Relaxed structures from a DFT study of a free-standing (10-10) film of 12 cation layers cut from α (corundum, R-3c) Al2O3; indexed on a 4.8 × 4.8 × 13.0 Å cell, with 3 × (O replaced by NH) on each face per 62 Å² cell

They can include metastable forms, forms that only their symmetry keeps from distorting, and reference structures, such as a clean host or a free molecule. Many lattices were held, and may come from another functional. Learned potentials proposed many of the starting structures, and made any amorphous part.

A film (48 Al, 6 H, 6 N and 66 O atoms), relaxed in r2SCAN+rVV10:
126
Lattice="4.7496 0 0 0 12.9631 0 0 0 31.7" pbc="T T F"
H 0.791 9.329 6.995
H 0.682 5.699 7.107
H 3.964 12.272 7.072
O 2.906 2.77 7.565
N 1.379 9.268 7.823
N 1.297 5.755 7.917
N 3.365 12.308 7.897
Al 2.489 1.15 8.159
Al 2.179 7.497 8.194
Al 2.303 4.2 8.359
O 3.931 7.564 8.414
Al 2.353 10.768 8.4
O 0.738 1.136 8.491
O 3.328 5.132 9.497
Al 0.003 6.238 9.539
Al 4.671 12.724 9.506
Al 0.018 8.846 9.571
O 1.413 11.718 9.558
O 3.232 9.852 9.698
O 3.32 1.198 9.761
Al 0.076 2.301 9.815
O 1.534 3.352 9.796
O 1.425 7.578 9.795
O 3.981 7.569 10.919
O 0.785 1.097 11.011
Al 2.415 4.585 11.034
O 0.934 9.698 11.029
Al 2.33 11.069 11.038
O 3.839 3.216 11.096
O 0.766 5.438 11.122
Al 2.373 8.404 11.111
O 3.964 11.942 11.104
Al 2.401 1.939 11.16
O 1.671 3.26 12.332
O 3.095 9.736 12.286
Al 0.001 0.231 12.414
Al 0.025 4.106 12.425
O 3.315 5.417 12.404
Al 0.002 6.739 12.371
Al 4.741 10.558 12.387
O 1.431 11.881 12.42
O 3.116 1.08 12.583
O 1.643 7.571 12.56
O 0.736 5.406 13.67
O 4.011 11.875 13.663
O 0.924 1.079 13.805
Al 2.385 2.409 13.831
Al 2.381 6.251 13.786
O 3.833 7.574 13.776
Al 2.374 8.893 13.803
Al 2.369 12.726 13.802
O 4.034 3.252 13.912
O 0.724 9.731 13.891
O 3.107 1.087 15.074
O 1.651 7.573 15.054
Al 0.006 1.923 15.171
O 1.459 3.247 15.178
Al 0.002 4.567 15.157
Al 0.002 8.405 15.15
O 3.296 9.732 15.165
Al 0.002 11.046 15.153
O 3.106 5.409 15.268
O 1.648 11.887 15.281
O 4.024 3.247 16.433
O 0.733 9.732 16.419
Al 2.379 4.088 16.544
O 0.922 5.409 16.523
Al 2.375 6.733 16.529
Al 2.379 10.572 16.548
O 3.834 11.887 16.536
Al 2.378 0.251 16.55
O 0.729 1.083 16.647
O 4.023 7.569 16.627
O 3.097 5.404 17.789
O 1.656 11.887 17.809
O 3.297 1.082 17.925
Al 4.749 2.405 17.915
Al 4.745 6.247 17.87
O 1.457 7.577 17.895
Al 0.011 8.893 17.899
Al 0.007 12.727 17.898
O 1.644 3.249 18.031
O 3.119 9.743 18.037
O 0.737 1.084 19.14
O 4.014 7.576 19.117
Al 2.379 1.917 19.329
O 3.815 3.239 19.296
Al 2.356 4.55 19.276
Al 2.379 8.424 19.286
O 0.949 9.737 19.281
Al 2.389 11.06 19.314
O 0.71 5.395 19.368
O 4.035 11.883 19.414
Al 4.729 6.716 20.54
Al 0.007 0.252 20.589
O 1.614 3.218 20.578
O 3.291 5.439 20.604
O 3.166 9.676 20.596
Al 4.715 4.071 20.667
O 1.595 7.558 20.69
Al 0.05 10.55 20.662
O 1.446 11.92 20.672
O 3.148 1.087 20.781
O 0.955 1.077 21.905
O 0.847 5.303 21.905
Al 2.304 6.355 21.885
O 3.811 7.458 21.939
O 3.897 11.767 22.003
O 0.967 9.901 22.143
Al 2.361 12.772 22.13
Al 2.378 2.417 22.161
O 3.802 3.523 22.204
Al 2.459 8.894 22.194
O 1.643 7.52 23.209
O 3.199 1.091 23.285
Al 0.078 4.456 23.341
Al 0.026 10.85 23.3
Al 0.201 1.158 23.506
Al 4.641 7.506 23.541
N 1.083 2.9 23.784
N 3.765 9.311 23.804
N 1.002 12.351 23.877
O 4.226 5.886 24.135
H 1.699 2.956 24.594
H 3.166 9.347 24.628
H 1.589 12.289 24.705

A film (48 Al, 6 H, 6 N and 66 O atoms), relaxed in r2SCAN+rVV10:
126
Lattice="4.7496 0 0 0 12.9631 0 0 0 31.7" pbc="T T F"
H 0.788 9.319 6.992
H 0.679 5.692 7.105
H 3.961 12.262 7.068
O 2.904 2.764 7.562
N 1.376 9.259 7.82
N 1.294 5.748 7.915
N 3.362 12.299 7.892
Al 2.487 1.142 8.154
Al 2.177 7.489 8.193
Al 2.3 4.192 8.357
O 3.929 7.556 8.414
Al 2.35 10.76 8.396
O 0.735 1.128 8.485
O 3.325 5.126 9.495
Al 0 6.231 9.538
Al 4.668 12.717 9.501
Al 0.016 8.839 9.569
O 1.41 11.709 9.553
O 3.229 9.843 9.695
O 3.317 1.191 9.755
Al 0.073 2.294 9.81
O 1.532 3.344 9.792
O 1.423 7.57 9.795
O 3.979 7.561 10.918
O 0.782 1.089 11.004
Al 2.414 4.578 11.033
O 0.931 9.69 11.026
Al 2.327 11.06 11.034
O 3.837 3.21 11.092
O 0.764 5.43 11.121
Al 2.371 8.395 11.11
O 3.96 11.934 11.098
Al 2.398 1.932 11.153
O 1.669 3.254 12.327
O 3.091 9.728 12.284
Al 4.747 0.223 12.406
Al 0.023 4.099 12.421
O 3.313 5.41 12.405
Al 0 6.732 12.371
Al 4.738 10.55 12.384
O 1.427 11.873 12.414
O 3.113 1.072 12.574
O 1.641 7.564 12.561
O 0.736 5.401 13.67
O 4.007 11.867 13.657
O 0.921 1.072 13.796
Al 2.384 2.403 13.824
Al 2.381 6.245 13.788
O 3.831 7.566 13.776
Al 2.37 8.885 13.802
Al 2.366 12.718 13.792
O 4.033 3.245 13.906
O 0.72 9.723 13.89
O 3.105 1.078 15.06
O 1.65 7.565 15.059
Al 4.744 11.036 15.149
Al 0.003 1.917 15.158
O 1.461 3.245 15.171
Al 0.006 4.562 15.158
Al 4.749 8.396 15.153
O 3.291 9.723 15.163
O 3.108 5.405 15.273
O 1.642 11.877 15.275
O 4.027 3.245 16.419
O 0.724 9.722 16.42
Al 2.371 0.235 16.529
Al 2.383 4.088 16.541
O 0.927 5.403 16.534
Al 2.378 6.73 16.538
O 3.825 11.875 16.529
O 0.729 1.076 16.631
O 4.024 7.563 16.632
Al 2.371 10.558 16.55
O 3.108 5.404 17.802
O 1.644 11.878 17.809
O 3.299 1.076 17.883
Al 0.006 2.405 17.893
Al 0.007 6.241 17.891
O 1.451 7.563 17.912
Al 4.741 8.888 17.901
Al 4.745 12.716 17.889
O 1.652 3.247 18.012
O 3.097 9.728 18.036
O 0.731 1.075 19.12
O 4.009 7.568 19.123
Al 2.376 1.921 19.234
O 3.839 3.252 19.263
Al 2.401 4.566 19.31
Al 2.361 8.399 19.312
O 0.917 9.726 19.288
Al 2.359 11.047 19.322
O 0.745 5.404 19.42
O 4.014 11.874 19.407
O 1.641 3.195 20.524
Al 4.747 0.253 20.579
Al 4.734 6.75 20.562
O 3.109 9.685 20.578
O 3.137 1.067 20.677
Al 0.012 4.073 20.657
O 3.346 5.429 20.672
Al 4.745 10.543 20.66
O 1.399 11.918 20.698
O 1.602 7.544 20.767
O 0.94 1.108 21.93
Al 2.491 2.256 21.914
O 3.795 7.524 21.907
O 3.832 11.751 22.011
O 3.825 3.39 22.078
O 0.929 5.15 22.082
Al 2.338 8.804 22.114
O 0.896 9.883 22.141
Al 2.428 6.187 22.192
Al 2.261 12.677 22.23
O 3.131 1.069 23.222
O 1.555 7.513 23.283
Al 4.702 10.827 23.302
Al 4.71 4.257 23.351
Al 0.132 1.205 23.539
Al 4.553 7.574 23.508
N 3.731 5.802 23.845
N 3.693 9.315 23.831
N 0.948 12.338 23.859
O 0.655 2.812 24.082
H 3.073 9.355 24.637
H 3.145 5.733 24.675
H 1.508 12.278 24.708

A film (48 Al, 6 H, 6 N and 66 O atoms), relaxed in r2SCAN+rVV10:
126
Lattice="4.7496 0 0 0 12.9631 0 0 0 31.7" pbc="T T F"
H 3.962 2.838 7.015
H 0.787 5.781 7.093
H 4.07 12.169 7.127
O 1.844 9.242 7.588
N 3.374 2.776 7.843
N 1.386 5.816 7.918
N 3.455 12.226 7.937
Al 2.573 1.005 8.214
Al 2.262 7.621 8.182
O 0.821 1.072 8.434
Al 2.399 4.277 8.42
Al 2.449 10.67 8.381
O 4.014 7.608 8.513
Al 0.081 6.233 9.527
O 1.423 11.604 9.518
Al 4.733 2.355 9.589
O 3.338 5.227 9.577
Al 0 12.71 9.559
O 1.52 3.359 9.717
O 3.327 1.086 9.815
O 1.432 7.67 9.783
Al 4.676 8.773 9.838
O 3.217 9.824 9.818
O 0.77 1.077 10.938
O 3.818 3.207 11.046
O 3.967 7.57 11.033
Al 2.378 1.912 11.129
Al 2.422 4.578 11.058
O 0.788 5.451 11.123
O 0.913 9.688 11.119
Al 2.336 11.056 11.056
O 3.985 11.909 11.144
Al 2.351 8.412 11.182
O 1.658 3.245 12.303
Al 0 0.247 12.39
Al 0.011 4.068 12.404
O 3.321 5.391 12.439
Al 0.001 6.704 12.435
O 3.081 9.732 12.356
Al 4.727 10.577 12.447
O 1.436 11.888 12.426
O 3.108 1.079 12.578
O 1.636 7.552 12.605
O 0.742 5.385 13.682
O 4.015 11.877 13.692
O 0.919 1.081 13.792
Al 2.379 2.402 13.819
Al 2.383 6.235 13.821
O 3.829 7.551 13.828
Al 2.37 12.723 13.806
O 4.028 3.24 13.904
Al 2.367 8.881 13.854
O 0.718 9.724 13.936
O 3.1 1.079 15.07
O 1.646 7.559 15.095
Al 4.749 1.916 15.161
O 1.458 3.242 15.177
Al 0.004 4.556 15.172
Al 4.747 8.394 15.195
O 3.293 9.717 15.204
Al 4.748 11.038 15.18
O 3.107 5.398 15.299
O 1.645 11.879 15.292
O 4.022 3.239 16.424
Al 2.373 0.241 16.544
O 0.728 9.719 16.458
O 3.825 11.875 16.548
O 0.725 1.073 16.637
Al 2.375 4.078 16.565
O 0.921 5.398 16.555
Al 2.377 6.716 16.566
Al 2.374 10.559 16.571
O 4.023 7.559 16.678
O 3.104 5.401 17.826
O 1.647 11.878 17.818
O 3.293 1.077 17.907
Al 0 2.399 17.898
Al 0.002 6.238 17.93
O 1.459 7.557 17.935
Al 0.005 8.871 17.938
Al 4.749 12.726 17.89
O 1.64 3.241 18.035
O 3.108 9.72 18.066
O 0.729 1.072 19.131
O 4.035 7.556 19.196
Al 2.372 1.93 19.294
O 3.825 3.244 19.256
Al 2.395 4.581 19.342
Al 2.382 8.375 19.318
O 0.936 9.728 19.307
Al 2.369 11.041 19.309
O 0.742 5.399 19.42
O 4.024 11.869 19.394
Al 4.725 0.255 20.573
O 1.644 3.237 20.561
Al 4.743 4.053 20.615
O 3.142 9.702 20.613
Al 0.01 10.571 20.635
O 3.104 1.05 20.723
O 3.333 5.426 20.709
Al 0.043 6.675 20.671
O 1.424 11.862 20.706
O 1.615 7.615 20.79
O 0.944 1.088 21.859
O 3.907 11.843 21.928
O 3.927 3.276 22.021
O 0.838 5.342 22.009
O 3.839 7.519 22.034
Al 2.366 2.419 22.115
Al 2.415 8.794 22.057
Al 2.344 12.815 22.082
O 0.824 9.803 22.227
Al 2.473 6.126 22.383
Al 4.669 4.338 23.232
Al 0.1 8.332 23.2
O 3.177 1.087 23.256
O 1.664 7.621 23.335
Al 4.702 11.053 23.3
Al 0.178 1.232 23.452
O 3.348 5.334 23.699
N 1.059 2.913 23.758
N 3.655 9.606 23.813
N 1.002 12.439 23.853
H 1.67 3.035 24.56
H 3.06 9.488 24.622
H 1.58 12.377 24.685
